Relaxed structures: Fm-3m LaS(100) on Fm-3m TiC(100)

5 cells of LaS(100) on 9 of TiC(100), with [031] along [011]; the film is strained by −1.1% and −1.1% in the plane and +0.5% along its normal. The learned potential PET-MAD placed the film on the substrate, for up to three pairs of terminations. DFT then relaxed up to 6 Å on each side of the interface, with the rest of the substrate held and the rest of the film rigid, and the same atoms of each slab alone.

The interface (54 C, 20 La, 20 S and 54 Ti atoms), relaxed in r2SCAN+rVV10:
148
Lattice="9.1767 0 0 0 9.1767 0 0 0 35.84" pbc="T T F"
C -0.001 0 6.506
C 3.058 0 6.506
C 6.117 0 6.506
C -0.001 3.059 6.506
C 3.058 3.059 6.506
C 6.117 3.059 6.506
C -0.001 6.118 6.506
C 3.058 6.118 6.506
C 6.117 6.118 6.506
Ti 1.528 1.53 6.606
Ti 4.587 1.53 6.606
Ti 7.646 1.53 6.606
Ti 1.528 4.589 6.606
Ti 4.587 4.589 6.606
Ti 7.646 4.589 6.606
Ti 1.528 7.648 6.606
Ti 4.587 7.648 6.606
Ti 7.646 7.648 6.606
Ti 3.058 0.002 8.695
Ti 6.117 0.002 8.695
Ti 9.176 0.002 8.695
C 1.528 1.529 8.679
C 4.587 1.529 8.679
C 7.645 1.529 8.679
Ti 3.058 3.061 8.695
Ti 6.117 3.061 8.695
Ti 9.176 3.061 8.695
C 1.528 4.588 8.679
C 4.587 4.588 8.679
C 7.645 4.588 8.679
Ti 3.058 6.12 8.695
Ti 6.117 6.12 8.695
Ti 9.176 6.12 8.695
C 1.528 7.647 8.679
C 4.587 7.647 8.679
C 7.645 7.647 8.679
C 0 -0.001 10.832
C 3.058 -0.001 10.832
C 6.117 -0.001 10.832
Ti 1.528 1.532 10.84
Ti 4.587 1.532 10.84
Ti 7.646 1.532 10.84
C 0 3.058 10.832
C 3.058 3.058 10.832
C 6.117 3.058 10.832
Ti 1.528 4.591 10.84
Ti 4.587 4.591 10.84
Ti 7.646 4.591 10.84
C 0 6.117 10.832
C 3.058 6.117 10.832
C 6.117 6.117 10.832
Ti 1.528 7.65 10.84
Ti 4.587 7.65 10.84
Ti 7.646 7.65 10.84
Ti 3.057 -0.001 12.981
Ti 6.117 0.001 12.994
Ti 9.175 0 12.986
C 1.531 1.532 13.004
C 4.588 1.528 13.013
C 7.646 1.529 13.017
Ti -0.001 3.059 12.982
Ti 3.061 3.058 12.986
Ti 6.114 3.061 12.986
C 1.529 4.59 13.017
C 4.587 4.591 13.012
C 7.644 4.588 13.004
Ti 0.001 6.12 12.986
Ti 3.059 6.118 12.993
Ti 6.119 6.12 12.981
C 1.527 7.649 13.012
C 4.588 7.648 13.016
C 7.648 7.648 13.013
Ti 1.527 1.54 15.114
Ti 4.604 1.52 15.131
Ti 7.634 1.525 15.125
Ti 1.54 4.593 15.124
Ti 4.571 4.599 15.131
Ti 7.65 4.58 15.113
Ti 1.522 7.632 15.13
Ti 4.589 7.648 15.126
Ti 7.652 7.665 15.13
C 3.06 9.166 15.149
C 9.168 0.008 15.179
C 0 3.059 15.176
C 3.066 3.067 15.183
C 6.108 3.052 15.18
C 0.006 6.112 15.179
C 3.051 6.12 15.211
C 6.117 6.13 15.15
C 6.124 9.175 15.215
Ti 3.039 0 17.132
Ti 6.138 6.115 17.135
Ti 0.021 0.035 17.212
Ti 3.079 3.035 17.22
Ti 6.097 3.087 17.21
Ti 9.175 3.059 17.208
Ti 9.157 6.085 17.214
C 1.568 1.539 17.32
C 7.611 4.575 17.313
Ti 3.044 6.145 17.316
Ti 6.128 9.151 17.329
C 4.573 1.498 17.431
C 4.604 4.625 17.421
C 7.684 7.613 17.445
C 1.491 7.682 17.429
C 7.66 1.555 17.508
C 1.514 4.566 17.511
C 4.585 7.645 17.478
La 3.654 0.374 19.976
La 5.433 5.809 19.981
La 9.128 7.673 20.036
La 7.356 2.135 20.066
La 1.742 4.044 20.078
S 2.736 6.746 20.444
S 6.354 8.612 20.436
S 0.882 1.238 20.514
S 4.543 3.089 20.49
S 8.21 4.939 20.515
S 3.631 0.333 23.168
S 7.299 2.17 23.225
S 1.792 4.009 23.23
S 5.461 5.847 23.17
S 9.133 7.678 23.196
La 0.871 1.252 23.342
La 4.545 3.09 23.336
La 8.219 4.928 23.343
La 2.709 6.755 23.329
La 6.381 8.601 23.328
La 3.628 0.337 26.241
S 0.872 1.256 26.233
La 7.299 2.172 26.241
S 4.543 3.091 26.233
La 1.793 4.007 26.241
S 8.214 4.926 26.233
La 5.464 5.843 26.241
S 2.708 6.762 26.233
La 9.134 7.678 26.241
S 6.378 8.597 26.233
La 0.874 1.254 29.05
La 4.545 3.09 29.05
La 8.215 4.925 29.05
La 2.709 6.76 29.05
La 6.38 8.596 29.05
S 3.627 0.338 29.302
S 7.298 2.173 29.302
S 1.792 4.009 29.302
S 5.463 5.844 29.302
S 9.133 7.679 29.302

The strained slab of Fm-3m LaS(100) alone (20 La and 20 S atoms), relaxed in r2SCAN+rVV10:
40
Lattice="9.1767 0 0 0 9.1767 0 0 0 22.4" pbc="T T F"
S 0.875 1.255 6.637
S 4.545 3.09 6.638
S 8.216 4.926 6.638
S 2.71 6.761 6.638
S 6.38 8.596 6.637
La 3.627 0.337 6.897
La 7.298 2.172 6.897
La 1.792 4.008 6.897
La 5.463 5.843 6.897
La 9.134 7.679 6.897
S 3.628 0.337 9.745
La 0.874 1.254 9.665
S 7.298 2.172 9.745
La 4.545 3.09 9.666
S 1.792 4.007 9.745
La 8.216 4.925 9.666
S 5.463 5.843 9.744
La 2.71 6.761 9.666
S 9.133 7.678 9.745
La 6.381 8.596 9.666
La 3.629 0.335 12.666
S 0.873 1.255 12.658
La 7.3 2.171 12.666
S 4.544 3.09 12.658
La 1.794 4.006 12.666
S 8.214 4.925 12.658
La 5.464 5.841 12.666
S 2.708 6.761 12.658
La 9.135 7.677 12.666
S 6.379 8.596 12.658
La 0.874 1.253 15.475
La 4.545 3.088 15.475
La 8.216 4.924 15.475
La 2.71 6.759 15.475
La 6.38 8.594 15.475
S 3.628 0.337 15.727
S 7.299 2.172 15.727
S 1.793 4.007 15.727
S 5.463 5.843 15.727
S 9.134 7.678 15.727
